Relaxed crystal structures

BiScO3 (R3c), relaxed in r2SCAN+rVV10:
{"group": "R3c", "cell": {"a": 5.731, "c": 14.269}, "sites": [["Bi", "6a", 0, 0, 0], ["Sc", "6a", 0, 0, 0.2179], ["O", "18b", 0.0968, 0.3586, 0.2812]]}

ScSbO3 (R3m), relaxed in r2SCAN+rVV10:
{"group": "R3m", "cell": {"a": 5.842, "c": 7.388}, "sites": [["Sc", "3a", 0, 0, 0], ["Sb", "3a", 0, 0, 0.3976], ["O", "9b", 0.1822, 0.8178, 0.8876]]}
